Relaxed structures: P4/nmm Ba2OTe(001) on Fm-3m Rb2SnCl6(111)

5 cells of Ba2OTe(001) on 3 of Rb2SnCl6(111), with [110] along [10-1]; the film is strained by +3.3% and −0.6% in the plane and −0.4% along its normal. The learned potential PET-MAD placed the film on the substrate, for up to three pairs of terminations. DFT then relaxed up to 6 Å on each side of the interface, with the rest of the substrate held and the rest of the film rigid, and the same atoms of each slab alone.

The interface (40 Ba, 72 Cl, 20 O, 24 Rb, 12 Sn and 20 Te atoms), relaxed in r2SCAN+rVV10:
188
Lattice="7.087 0 0 -3.5435 18.4127 0 0 0 53.76" pbc="T T F"
Cl 1.737 1.01 6.887
Cl 5.344 1.005 6.892
Cl 3.543 4.129 6.885
Cl 1.801 7.142 6.892
Cl 5.28 7.147 6.887
Cl -0.001 10.267 6.885
Cl -1.743 13.28 6.892
Cl 1.737 13.285 6.887
Cl 3.543 16.404 6.885
Rb 0 4.092 7.054
Rb 3.543 10.229 7.054
Rb 0 16.367 7.054
Sn 0.002 0 8.266
Sn 3.545 6.137 8.266
Sn 0.002 12.275 8.266
Cl -0.003 1.983 9.715
Cl 1.827 5.145 9.713
Cl 5.261 5.146 9.716
Cl 3.541 8.121 9.715
Cl -1.716 11.283 9.713
Cl 1.717 11.283 9.716
Cl -0.003 14.258 9.715
Cl -1.826 17.421 9.716
Cl 1.827 17.42 9.713
Rb 3.544 2.048 9.785
Rb 0 8.186 9.785
Rb 3.544 14.323 9.785
Rb 0 0 12.658
Cl 3.543 0.051 12.694
Cl 1.816 3.043 12.694
Cl 5.271 3.043 12.694
Rb 3.543 6.138 12.658
Cl 0 6.189 12.694
Cl -1.728 9.181 12.694
Cl 1.728 9.181 12.694
Rb 0 12.275 12.658
Cl 3.543 12.326 12.694
Cl -1.816 15.318 12.694
Cl 1.816 15.318 12.694
Sn 3.543 2.046 14.105
Sn 0 8.183 14.105
Sn 3.543 14.321 14.105
Cl 1.816 1.048 15.515
Cl 5.271 1.048 15.515
Cl 3.543 4.041 15.515
Cl 1.728 7.186 15.515
Cl 5.359 7.186 15.515
Cl 0 10.178 15.515
Cl -1.816 13.323 15.515
Cl 1.816 13.323 15.515
Cl 3.543 16.316 15.515
Rb 0 4.092 15.552
Rb 3.543 10.229 15.552
Rb 0 16.367 15.552
Rb 3.543 2.046 18.445
Rb 0 8.183 18.445
Rb 3.543 14.321 18.445
Cl 0 2.097 18.481
Cl 1.728 5.089 18.481
Cl 5.359 5.089 18.481
Cl 3.543 8.234 18.481
Cl -1.816 11.227 18.481
Cl 1.816 11.227 18.481
Cl 0 14.372 18.481
Cl -1.728 17.364 18.481
Cl 1.728 17.364 18.481
Sn 0 4.092 19.892
Sn 3.543 10.229 19.892
Sn 0 16.367 19.892
Rb 0 0 21.338
Cl 1.728 3.094 21.302
Cl 5.359 3.094 21.302
Cl 0 6.087 21.302
Rb 3.543 6.138 21.338
Cl 1.816 9.232 21.302
Cl 5.271 9.232 21.302
Cl 3.544 12.224 21.302
Rb 0 12.275 21.338
Cl -1.728 15.369 21.302
Cl 1.728 15.369 21.302
Cl 0 18.362 21.302
Cl 1.736 0.878 24.185
Cl 5.365 0.879 24.188
Rb 0.006 4.138 24.178
Cl 3.548 4.233 24.244
Rb 3.552 10.263 24.226
Rb 0.007 16.351 24.236
Cl 1.837 7.199 24.324
Cl 5.266 7.198 24.319
Cl 0.008 10.312 24.329
Cl -1.717 13.281 24.307
Cl 1.735 13.281 24.303
Cl 3.548 16.338 24.41
Sn 0.009 0 25.727
Sn 3.554 6.189 25.753
Sn 0.012 12.314 25.751
Rb 3.548 2.05 26.635
Cl 0.012 2.139 26.88
Rb 0.012 8.338 27.018
Rb 3.557 14.224 27.036
Cl 1.794 5.157 27.094
Cl 5.316 5.154 27.086
Cl 3.557 8.229 27.132
Cl 0.014 14.354 27.14
Cl -1.715 11.344 27.197
Cl 1.744 11.345 27.192
Cl -1.806 17.525 27.235
Cl 1.833 17.529 27.244
Ba 3.575 9.406 30.343
Ba 0.03 13.023 30.302
Ba 0.036 5.626 30.397
Ba 3.576 16.897 30.358
Ba 3.582 2.051 30.506
Te 0.031 9.304 30.659
Te 3.573 13.163 30.654
Te 0.032 16.779 30.746
Te 0.039 2.061 30.808
Te 3.579 5.695 30.823
O 3.576 9.437 32.735
O 0.032 13.055 32.719
O 3.58 2.026 32.821
O 0.035 5.718 32.783
O 3.577 16.784 32.76
Ba 1.809 7.563 33.635
Ba 5.345 7.561 33.634
Ba -1.736 11.247 33.649
Ba 1.805 11.252 33.649
Ba -1.739 14.925 33.613
Ba 1.8 14.928 33.611
Ba 1.797 0.19 33.688
Ba 5.361 0.191 33.69
Ba 1.802 3.893 33.689
Ba 5.355 3.894 33.69
O 0.033 2.042 34.537
O 3.577 5.724 34.537
O 0.033 9.407 34.537
O 3.577 13.089 34.537
O 0.033 16.772 34.537
Te 3.58 2.041 36.623
Te 0.036 5.724 36.623
Te 3.58 9.406 36.623
Te 0.036 13.089 36.623
Te 3.58 16.771 36.623
Ba 0.034 2.042 36.973
Ba 3.577 5.724 36.973
Ba 0.034 9.406 36.973
Ba 3.577 13.089 36.973
Ba 0.034 16.772 36.973
Ba 3.575 2.041 40.294
Ba 0.031 5.724 40.294
Ba 3.575 9.406 40.294
Ba 0.031 13.089 40.294
Ba 3.575 16.772 40.294
Te 0.031 2.041 40.642
Te 3.575 5.724 40.642
Te 0.031 9.406 40.642
Te 3.575 13.089 40.642
Te 0.031 16.771 40.642
O 3.578 2.042 42.73
O 0.034 5.724 42.73
O 3.577 9.407 42.73
O 0.034 13.089 42.73
O 3.577 16.772 42.73
Ba 1.804 0.198 43.591
Ba 5.348 0.2 43.593
Ba 1.804 3.882 43.593
Ba 5.348 3.88 43.591
Ba 1.804 7.563 43.591
Ba 5.348 7.565 43.593
Ba -1.74 11.245 43.591
Ba 1.804 11.247 43.593
Ba -1.739 14.93 43.593
Ba 1.804 14.928 43.591
O 0.04 2.046 44.476
O 3.584 5.728 44.476
O 0.04 9.411 44.476
O 3.584 13.094 44.476
O 0.04 16.776 44.476
Te 3.585 2.041 46.531
Te 0.041 5.723 46.531
Te 3.585 9.406 46.531
Te 0.041 13.088 46.531
Te 3.585 16.771 46.531
Ba 0.04 2.042 46.85
Ba 3.583 5.725 46.85
Ba 0.04 9.408 46.85
Ba 3.583 13.09 46.85
Ba 0.04 16.773 46.85

The strained slab of P4/nmm Ba2OTe(001) alone (40 Ba, 20 O and 20 Te atoms), relaxed in r2SCAN+rVV10:
80
Lattice="7.087 0 0 -3.5435 18.4127 0 0 0 30.24" pbc="T T F"
Ba 3.578 2.051 6.904
Ba 0.034 5.734 6.904
Ba 3.578 9.416 6.904
Ba 0.035 13.099 6.904
Ba 3.578 16.781 6.904
Te 0.036 2.049 7.22
Te 3.58 5.732 7.22
Te 0.036 9.414 7.22
Te 3.58 13.097 7.22
Te 0.036 16.779 7.22
O 3.579 2.054 9.281
O 0.035 5.737 9.281
O 3.578 9.419 9.281
O 0.035 13.102 9.281
O 3.578 16.784 9.281
Ba 1.807 0.21 10.163
Ba 5.349 0.21 10.163
Ba 1.806 3.892 10.163
Ba 5.35 3.893 10.163
Ba 1.807 7.575 10.163
Ba 5.349 7.575 10.163
Ba -1.737 11.258 10.163
Ba 1.806 11.257 10.163
Ba -1.738 14.94 10.163
Ba 1.807 14.941 10.163
O 0.032 2.052 11.022
O 3.576 5.734 11.022
O 0.032 9.417 11.022
O 3.576 13.099 11.022
O 0.032 16.782 11.022
Te 3.579 2.051 13.109
Te 0.035 5.734 13.109
Te 3.579 9.416 13.109
Te 0.035 13.099 13.109
Te 3.579 16.781 13.109
Ba 0.033 2.051 13.458
Ba 3.576 5.734 13.458
Ba 0.033 9.416 13.458
Ba 3.576 13.099 13.458
Ba 0.033 16.782 13.458
Ba 3.574 2.051 16.779
Ba 0.03 5.734 16.779
Ba 3.574 9.416 16.779
Ba 0.03 13.099 16.779
Ba 3.574 16.782 16.779
Te 0.03 2.051 17.128
Te 3.574 5.734 17.128
Te 0.03 9.416 17.128
Te 3.574 13.098 17.128
Te 0.03 16.781 17.128
O 3.576 2.052 19.215
O 0.033 5.734 19.215
O 3.577 9.417 19.215
O 0.033 13.099 19.215
O 3.576 16.782 19.215
Ba 1.803 0.208 20.076
Ba 5.347 0.21 20.079
Ba 1.803 3.892 20.079
Ba 5.347 3.89 20.076
Ba 1.803 7.573 20.076
Ba 5.347 7.575 20.079
Ba -1.74 11.255 20.076
Ba 1.803 11.257 20.079
Ba -1.74 14.94 20.079
Ba 1.803 14.938 20.076
O 0.039 2.056 20.962
O 3.583 5.738 20.962
O 0.039 9.421 20.962
O 3.583 13.103 20.962
O 0.039 16.786 20.962
Te 3.584 2.051 23.016
Te 0.04 5.733 23.016
Te 3.584 9.416 23.016
Te 0.04 13.098 23.016
Te 3.584 16.781 23.016
Ba 0.039 2.052 23.336
Ba 3.582 5.735 23.336
Ba 0.039 9.418 23.336
Ba 3.582 13.1 23.336
Ba 0.039 16.783 23.336
